Relaxed structures: Cc Ga2Se3(010) on P31c Si3N4(10-10)

2 cells of Ga2Se3(010) on 2 of Si3N4(10-10), with [101] along [1-210]; the film is strained by +3.6% and −0.4% in the plane and −1.1% along its normal. The learned potential PET-MAD placed the film on the substrate, for up to three pairs of terminations. DFT then relaxed up to 6 Å on each side of the interface, with the rest of the substrate held and the rest of the film rigid, and the same atoms of each slab alone.

The strained slab of Cc Ga2Se3(010) alone (32 Ga and 48 Se atoms), relaxed in r2SCAN+rVV10:
80
Lattice="0 7.7442 0 -11.2272 0 0 0 0 34.56" pbc="T T F"
Se -3.396 0.625 6.573
Se -9.011 4.498 6.574
Se -9.101 0.434 6.732
Se -3.487 4.305 6.731
Ga -10.014 2.516 7.199
Ga -4.401 6.387 7.198
Se -6.194 2.503 8.508
Se -0.58 6.374 8.508
Ga -7.673 0.567 8.613
Ga -2.155 0.56 8.608
Ga -7.77 4.433 8.608
Ga -2.058 4.439 8.611
Se -0.606 2.482 8.78
Se -6.22 6.355 8.778
Ga -4.746 2.333 10.501
Ga -10.36 6.206 10.501
Se -3.415 0.411 10.596
Se -9.095 0.604 10.612
Se -9.031 4.283 10.596
Se -3.479 4.474 10.61
Se -0.627 2.317 12.446
Se -6.285 2.535 12.42
Se -6.24 6.189 12.446
Se -0.671 6.407 12.42
Ga -7.534 0.398 12.5
Ga -1.921 4.27 12.5
Se -3.373 0.527 14.288
Se -8.986 4.399 14.288
Ga -10.5 2.464 14.357
Ga -4.89 2.466 14.436
Ga -10.504 6.339 14.436
Ga -4.887 6.336 14.357
Se -8.983 0.524 14.502
Se -3.369 4.396 14.502
Ga -1.925 0.398 16.291
Se -6.245 2.318 16.345
Ga -7.538 4.27 16.291
Se -0.632 6.19 16.345
Se -0.669 2.533 16.371
Se -6.283 6.405 16.371
Se -9.047 0.381 18.213
Se -3.478 0.599 18.187
Se -3.434 4.253 18.213
Se -9.092 4.471 18.187
Ga -10.341 2.334 18.267
Ga -4.728 6.206 18.267
Ga -7.694 0.527 20.124
Se -6.18 2.463 20.055
Ga -2.08 4.4 20.124
Se -0.566 6.335 20.055
Ga -2.083 0.53 20.203
Ga -7.697 4.402 20.203
Se -0.562 2.46 20.27
Se -6.176 6.332 20.27
Se -3.439 0.382 22.113
Se -9.089 0.597 22.138
Ga -4.732 2.334 22.058
Se -9.052 4.254 22.113
Se -3.476 4.469 22.138
Ga -10.345 6.206 22.058
Se -6.292 2.533 23.943
Se -0.678 6.405 23.943
Se -0.607 2.339 23.969
Se -6.221 6.211 23.969
Ga -7.552 0.389 24.059
Ga -1.939 4.261 24.059
Se -3.416 0.543 25.778
Se -9.03 4.415 25.778
Ga -4.872 2.496 25.944
Ga -10.486 6.368 25.944
Ga -10.572 2.485 25.954
Ga -4.959 6.357 25.954
Se -9.002 0.552 26.053
Se -3.388 4.424 26.053
Ga -1.599 0.576 27.359
Ga -7.213 4.448 27.359
Se -6.303 2.364 27.822
Se -0.69 6.236 27.822
Se -0.587 2.553 27.987
Se -6.2 6.425 27.987

The interface (32 Ga, 96 N, 48 Se and 72 Si atoms), relaxed in r2SCAN+rVV10:
248
Lattice="0 7.7442 0 -11.2272 0 0 0 0 56" pbc="T T F"
N -10.384 6.242 6.744
N -4.771 6.242 6.744
N -9.709 1.291 6.927
N -4.096 1.291 6.927
N -8.443 3.973 7.325
N -2.829 3.973 7.325
Si -10.549 0.008 7.435
Si -4.936 0.008 7.435
Si -9.388 5.329 7.627
Si -3.775 5.329 7.627
Si -9.474 2.566 7.936
Si -3.86 2.566 7.936
Si -7.068 3.574 8.595
Si -1.454 3.574 8.595
N -11.09 2.799 8.832
N -5.476 2.799 8.832
N -5.782 0 8.978
N -0.168 0 8.978
N -8.212 2.407 9.134
N -2.599 2.407 9.134
N -9.683 5.553 9.301
N -4.07 5.553 9.301
N -6.954 5.07 9.499
N -1.34 5.07 9.499
Si -5.631 6.179 9.755
Si -0.017 6.179 9.755
Si -5.647 1.431 10.023
Si -0.034 1.431 10.023
Si -8.431 5.232 10.418
Si -2.817 5.232 10.418
Si -8.442 2.238 10.784
Si -2.828 2.238 10.784
N -9.784 1.181 10.996
N -4.171 1.181 10.996
N -6.88 1.651 11.284
N -1.266 1.651 11.284
N -8.733 3.848 11.388
N -3.12 3.848 11.388
N -11.046 6.541 11.442
N -5.433 6.541 11.442
N -8.233 6.516 11.537
N -2.62 6.516 11.537
Si -9.64 7.454 11.899
Si -4.027 7.454 11.899
Si -6.78 6.429 12.484
Si -1.166 6.429 12.484
Si -6.78 1.629 13.027
Si -1.166 1.629 13.027
Si -8.422 4.094 13.056
Si -2.808 4.094 13.056
N -6.89 4.9 13.3
N -1.277 4.9 13.3
N -9.584 0 13.605
N -6.777 0 13.605
N -3.97 0 13.605
N -1.163 0 13.605
N -11.009 2.452 13.627
N -8.203 2.452 13.585
N -5.396 2.452 13.627
N -2.589 2.452 13.585
N -9.697 4.9 13.911
N -4.083 4.9 13.911
Si -9.587 1.629 14.184
Si -3.973 1.629 14.184
Si -5.615 4.094 14.155
Si -0.001 4.094 14.155
Si -9.587 6.429 14.727
Si -3.973 6.429 14.727
Si -6.78 7.431 15.305
Si -1.166 7.431 15.305
N -11.009 6.5 15.718
N -8.203 6.536 15.739
N -5.396 6.5 15.718
N -2.589 6.536 15.739
N -5.929 3.872 15.841
N -0.316 3.872 15.841
N -9.697 1.687 15.916
N -4.083 1.687 15.916
N -6.89 1.158 16.221
N -1.277 1.158 16.221
Si -5.615 2.301 16.492
Si -0.001 2.301 16.492
Si -5.615 5.221 16.876
Si -0.001 5.221 16.876
Si -8.422 1.349 17.042
Si -2.808 1.349 17.042
Si -8.422 6.173 17.426
Si -2.808 6.173 17.426
N -9.697 5.03 17.696
N -4.083 5.03 17.696
N -6.89 5.559 18.001
N -1.277 5.559 18.001
N -8.736 0 18.077
N -3.123 0 18.077
N -8.203 2.628 18.199
N -2.589 2.628 18.199
N -11.009 2.664 18.178
N -5.396 2.664 18.178
Si -9.587 3.558 18.613
Si -3.973 3.558 18.613
Si -6.78 2.557 19.191
Si -1.166 2.557 19.191
Si -6.78 5.501 19.734
Si -1.166 5.501 19.734
Si -8.422 0.222 19.763
Si -2.808 0.222 19.763
N -6.89 1.028 20.007
N -1.277 1.028 20.007
N -9.584 3.872 20.312
N -6.777 3.872 20.312
N -3.97 3.872 20.312
N -1.163 3.872 20.312
N -11.009 6.324 20.333
N -8.203 6.324 20.291
N -5.396 6.324 20.333
N -2.589 6.324 20.291
N -9.697 1.028 20.617
N -4.083 1.028 20.617
Si -5.615 0.222 20.862
Si -0.001 0.222 20.862
Si -9.587 5.501 20.89
Si -3.973 5.501 20.89
Si -9.574 2.564 21.416
Si -3.986 2.559 21.452
Si -6.767 3.595 22.029
Si -1.179 3.562 22.002
N -11.014 2.639 22.352
N -5.398 2.643 22.465
N -8.208 2.732 22.455
N -2.606 2.678 22.484
N -0.348 7.73 22.519
N -5.9 0.043 22.557
N -9.729 5.528 22.644
N -4.127 5.488 22.625
N -1.305 5.027 22.905
N -6.913 5.061 22.961
Si -5.62 6.205 23.203
Si -0.042 6.168 23.194
Si -11.203 1.363 23.475
Si -5.598 1.37 23.657
Si -2.831 5.189 23.743
Si -8.456 5.212 23.794
Si -8.425 2.336 24.117
N -9.656 1.143 24.202
Si -2.727 2.304 24.182
N -4.073 1.255 24.551
N -1.14 1.759 24.64
N -2.675 6.555 24.737
N -6.903 1.776 24.772
N -5.429 6.683 24.844
N -8.702 3.861 24.917
N -2.944 3.877 24.912
N -8.291 6.53 24.896
N -11.104 6.566 24.892
Si -9.66 7.493 25.242
Si -3.978 7.459 25.376
Si -6.834 6.574 25.847
Si -1.352 6.666 25.813
Si -0.766 1.587 26.352
Si -7.044 1.509 26.495
Si -2.398 4.031 26.545
Si -8.056 4.11 26.529
N -6.681 5.059 26.573
N -1.787 0.308 26.69
N -6.956 0.002 27.011
N -1.099 3.046 27.05
N -1.626 5.507 27.055
Se -10.026 0.719 27.24
N -7.629 2.736 27.441
Se -4.383 7.285 27.796
Se -4.069 3.19 27.915
Ga -5.494 5.138 28.019
Ga -0.337 4.407 28.077
Se -9.368 5.087 28.192
Ga -2.1 7.224 28.403
Ga -7.939 3.072 29.433
Se -6.64 1.013 29.985
Se -1.192 0.961 30.018
Ga -2.733 2.74 30.101
Se -1.416 4.895 30.138
Se -6.437 4.896 30.225
Ga -7.931 6.784 30.387
Se -9.511 2.95 31.606
Se -9.811 7.09 31.67
Se -4.108 3.182 31.924
Ga -10.854 4.962 31.856
Se -4.004 6.796 31.872
Ga -5.152 1.096 32.002
Se -6.887 0.931 33.688
Se -1.229 1.148 33.714
Se -1.273 4.803 33.688
Se -6.842 5.021 33.714
Ga -8.136 3.068 33.768
Ga -2.523 6.94 33.768
Ga -11.102 1.002 35.625
Se -3.975 2.939 35.556
Ga -5.489 4.874 35.625
Se -9.588 6.811 35.556
Ga -5.492 0.999 35.704
Ga -11.106 4.871 35.704
Se -9.585 2.942 35.771
Se -3.971 6.814 35.771
Se -1.271 0.933 37.639
Se -6.847 1.148 37.614
Ga -2.527 3.068 37.559
Se -6.885 4.805 37.639
Se -1.234 5.02 37.614
Ga -8.14 6.94 37.559
Ga -10.943 1.132 39.535
Se -4.08 2.867 39.455
Se -9.649 3.084 39.481
Ga -5.33 5.004 39.535
Se -9.694 6.739 39.455
Se -4.035 6.957 39.481
Se -6.782 1.003 41.324
Se -1.168 4.875 41.324
Ga -8.296 2.938 41.392
Ga -2.682 6.81 41.392
Se -1.164 1.006 41.538
Ga -2.686 2.935 41.471
Se -6.778 4.878 41.538
Ga -8.299 6.807 41.471
Ga -5.334 1.132 43.326
Ga -10.947 5.004 43.326
Se -9.691 2.869 43.406
Se -4.041 3.084 43.381
Se -4.078 6.741 43.406
Se -9.654 6.956 43.381
Se -6.894 0.933 45.212
Se -1.209 1.127 45.237
Se -1.28 4.805 45.212
Se -6.823 4.999 45.237
Ga -8.154 3.077 45.328
Ga -2.541 6.949 45.328
Se -4.018 2.923 47.046
Se -9.632 6.795 47.046
Ga -11.174 0.981 47.222
Ga -5.474 0.97 47.212
Ga -11.088 4.842 47.212
Ga -5.561 4.853 47.222
Se -9.604 2.913 47.321
Se -3.99 6.785 47.321
Ga -2.201 2.89 48.627
Ga -7.815 6.762 48.627
Se -6.905 1.102 49.091
Se -1.292 4.974 49.091
Se -1.189 0.913 49.255
Se -6.802 4.785 49.255
